Relaxed crystal structures

BaTb2S4 (Pnma), relaxed in r2SCAN+rVV10:
{"group": "Pnma", "cell": {"a": 12.219, "b": 4.044, "c": 14.522}, "sites": [["Ba", "4c", 0.2433, 0.25, 0.1615], ["Tb", "4c", 0.0696, 0.25, 0.392], ["Tb", "4c", 0.0781, 0.25, 0.8979], ["S", "4c", 0.0809, 0.25, 0.578], ["S", "4c", 0.2917, 0.25, 0.8345], ["S", "4c", 0.3737, 0.25, 0.523], ["S", "4c", 0.4791, 0.25, 0.2828]]}

SrTb2S4 (Pnma), relaxed in r2SCAN+rVV10:
{"group": "Pnma", "cell": {"a": 11.927, "b": 3.995, "c": 14.337}, "sites": [["Sr", "4c", 0.2443, 0.25, 0.161], ["Tb", "4c", 0.0727, 0.25, 0.391], ["Tb", "4c", 0.0788, 0.25, 0.8982], ["S", "4c", 0.0836, 0.25, 0.5803], ["S", "4c", 0.2902, 0.25, 0.8227], ["S", "4c", 0.3668, 0.25, 0.5252], ["S", "4c", 0.4812, 0.25, 0.2837]]}

SrSc2S4 (Pnma), relaxed in r2SCAN+rVV10:
{"group": "Pnma", "cell": {"a": 11.639, "b": 3.78, "c": 13.661}, "sites": [["Sr", "4c", 0.2392, 0.25, 0.1664], ["Sc", "4c", 0.0599, 0.25, 0.3904], ["Sc", "4c", 0.0812, 0.25, 0.9016], ["S", "4c", 0.0869, 0.25, 0.575], ["S", "4c", 0.2962, 0.25, 0.8398], ["S", "4c", 0.377, 0.25, 0.527], ["S", "4c", 0.4723, 0.25, 0.2842]]}

CdSc2S4 (Fd-3m), relaxed in r2SCAN+rVV10:
{"group": "Fd-3m", "origin": 2, "cell": {"a": 10.736}, "sites": [["Cd", "8a", 0.125, 0.125, 0.125], ["Sc", "16d", 0.5, 0.5, 0.5], ["S", "32e", 0.2601, 0.2601, 0.2601]]}

Na2BaS4 (I4/mcm), relaxed in r2SCAN+rVV10:
{"group": "I4/mcm", "cell": {"a": 6.633, "c": 15.533}, "sites": [["Ba", "4a", 0, 0, 0.25], ["Na", "8h", 0.3196, 0.8196, 0], ["S", "16l", 0.1131, 0.6131, 0.1312]]}

Lu2CdS4 (Fd-3m), relaxed in r2SCAN+rVV10:
{"group": "Fd-3m", "origin": 2, "cell": {"a": 11.015}, "sites": [["Cd", "8a", 0.125, 0.125, 0.125], ["Lu", "16d", 0.5, 0.5, 0.5], ["S", "32e", 0.258, 0.258, 0.258]]}

Lu2ZnS4 (Fd-3m), relaxed in r2SCAN+rVV10:
{"group": "Fd-3m", "origin": 2, "cell": {"a": 10.739}, "sites": [["Zn", "8a", 0.125, 0.125, 0.125], ["Lu", "16d", 0.5, 0.5, 0.5], ["S", "32e", 0.2523, 0.2523, 0.2523]]}

Y2ZnS4 (Fd-3m), relaxed in r2SCAN+rVV10:
{"group": "Fd-3m", "origin": 2, "cell": {"a": 10.935}, "sites": [["Zn", "8a", 0.125, 0.125, 0.125], ["Y", "16d", 0.5, 0.5, 0.5], ["S", "32e", 0.2509, 0.2509, 0.2509]]}

Lu2HgS4 (Fd-3m), relaxed in r2SCAN:
{"group": "Fd-3m", "origin": 2, "cell": {"a": 11.081}, "sites": [["Hg", "8a", 0.125, 0.125, 0.125], ["Lu", "16d", 0.5, 0.5, 0.5], ["S", "32e", 0.2588, 0.2588, 0.2588]]}

Lu2ZnS4 (R-3m), relaxed in r2SCAN:
{"group": "R-3m", "cell": {"a": 7.649, "c": 55.915}, "sites": [["Lu", "3a", 0, 0, 0], ["Lu", "18h", 0.1688, 0.8312, 0.0555], ["Lu", "6c", 0, 0, 0.4474], ["Lu", "9d", 0.5, 0, 0.5], ["Zn", "6c", 0, 0, 0.319], ["Zn", "6c", 0, 0, 0.2361], ["Zn", "6c", 0, 0, 0.1208], ["S", "18h", 0.8365, 0.1635, 0.0282], ["S", "6c", 0, 0, 0.3617], ["S", "18h", 0.4941, 0.5059, 0.0841], ["S", "6c", 0, 0, 0.0803], ["S", "18h", 0.1602, 0.8398, 0.1391], ["S", "6c", 0, 0, 0.1936]]}

Lu2ZnS4 (P-3m1), relaxed in r2SCAN+rVV10:
{"group": "P-3m1", "cell": {"a": 7.606, "c": 31.014}, "sites": [["Lu", "1a", 0, 0, 0], ["Lu", "6i", 0.1666, 0.8334, 0.0998], ["Lu", "2d", "1/3", "2/3", 0.1999], ["Lu", "6i", 0.5017, 0.4983, 0.2994], ["Lu", "2c", 0, 0, 0.3999], ["Lu", "3f", 0.5, 0, 0.5], ["Zn", "2d", "1/3", "2/3", 0.975], ["Zn", "2d", "1/3", "2/3", 0.8261], ["Zn", "2c", 0, 0, 0.2247], ["Zn", "2d", "1/3", "2/3", 0.6183], ["Zn", "2d", "1/3", "2/3", 0.4174], ["S", "6i", 0.8364, 0.1636, 0.0504], ["S", "2d", "1/3", "2/3", 0.0513], ["S", "6i", 0.4967, 0.5033, 0.1493], ["S", "2c", 0, 0, 0.1483], ["S", "6i", 0.1696, 0.8304, 0.2502], ["S", "2d", "1/3", "2/3", 0.7495], ["S", "6i", 0.8293, 0.1707, 0.3503], ["S", "2d", "1/3", "2/3", 0.3446], ["S", "6i", 0.1707, 0.8293, 0.4492], ["S", "2d", "1/3", "2/3", 0.5456]]}

Lu2ZnS4 (P63mc), relaxed in r2SCAN:
{"group": "P6_3mc", "cell": {"a": 7.644, "c": 24.858}, "sites": [["Lu", "2b", "1/3", "2/3", 0], ["Lu", "6c", 0.1646, 0.8354, 0.1244], ["Lu", "2a", 0, 0, 0.2561], ["Lu", "6c", 0.4999, 0.5001, 0.3745], ["Zn", "2a", 0, 0, 0.9671], ["Zn", "2b", "1/3", "2/3", 0.5307], ["Zn", "2b", "1/3", "2/3", 0.7181], ["Zn", "2b", "1/3", "2/3", 0.2712], ["S", "6c", 0.4971, 0.5029, 0.0632], ["S", "2a", 0, 0, 0.0632], ["S", "6c", 0.8393, 0.1607, 0.1889], ["S", "2b", "1/3", "2/3", 0.1804], ["S", "6c", 0.1731, 0.8269, 0.3126], ["S", "2b", "1/3", "2/3", 0.8141], ["S", "6c", 0.8296, 0.1704, 0.4366], ["S", "2b", "1/3", "2/3", 0.4352]]}

Lu2ZnS4 (P3m1), relaxed in r2SCAN+rVV10:
{"group": "P3m1", "cell": {"a": 7.614, "c": 30.976}, "sites": [["Lu", "3d", 0.1668, 0.8332, 0], ["Lu", "1c", "2/3", "1/3", 0.0947], ["Lu", "3d", 0.5022, 0.4978, 0.1999], ["Lu", "1b", "1/3", "2/3", 0.2993], ["Lu", "3d", 0.1667, 0.8333, 0.3996], ["Lu", "1a", 0, 0, 0.4998], ["Lu", "3d", 0.8317, 0.1683, 0.5993], ["Lu", "1b", "1/3", "2/3", 0.6998], ["Lu", "3d", 0.833, 0.167, 0.7999], ["Lu", "1c", "2/3", "1/3", 0.9049], ["Zn", "1b", "1/3", "2/3", 0.0824], ["Zn", "1a", 0, 0, 0.1251], ["Zn", "1a", 0, 0, 0.2748], ["Zn", "1c", "2/3", "1/3", 0.3256], ["Zn", "1c", "2/3", "1/3", 0.4738], ["Zn", "1b", "1/3", "2/3", 0.5247], ["Zn", "1c", "2/3", "1/3", 0.6815], ["Zn", "1a", 0, 0, 0.7175], ["Zn", "1b", "1/3", "2/3", 0.8748], ["Zn", "1a", 0, 0, 0.9181], ["S", "3d", 0.4941, 0.5059, 0.0496], ["S", "1a", 0, 0, 0.0486], ["S", "3d", 0.8277, 0.1723, 0.1485], ["S", "1b", "1/3", "2/3", 0.1551], ["S", "3d", 0.1693, 0.8307, 0.249], ["S", "1c", "2/3", "1/3", 0.2491], ["S", "3d", 0.4965, 0.5035, 0.3501], ["S", "1a", 0, 0, 0.3512], ["S", "3d", 0.8366, 0.1634, 0.4491], ["S", "1b", "1/3", "2/3", 0.4481], ["S", "3d", 0.1637, 0.8363, 0.55], ["S", "1c", "2/3", "1/3", 0.5504], ["S", "3d", 0.504, 0.496, 0.6501], ["S", "1a", 0, 0, 0.6446], ["S", "3d", 0.1628, 0.8372, 0.7493], ["S", "1c", "2/3", "1/3", 0.7542], ["S", "3d", 0.5054, 0.4946, 0.8512], ["S", "1a", 0, 0, 0.8453], ["S", "3d", 0.839, 0.161, 0.9504], ["S", "1b", "1/3", "2/3", 0.9513]]}
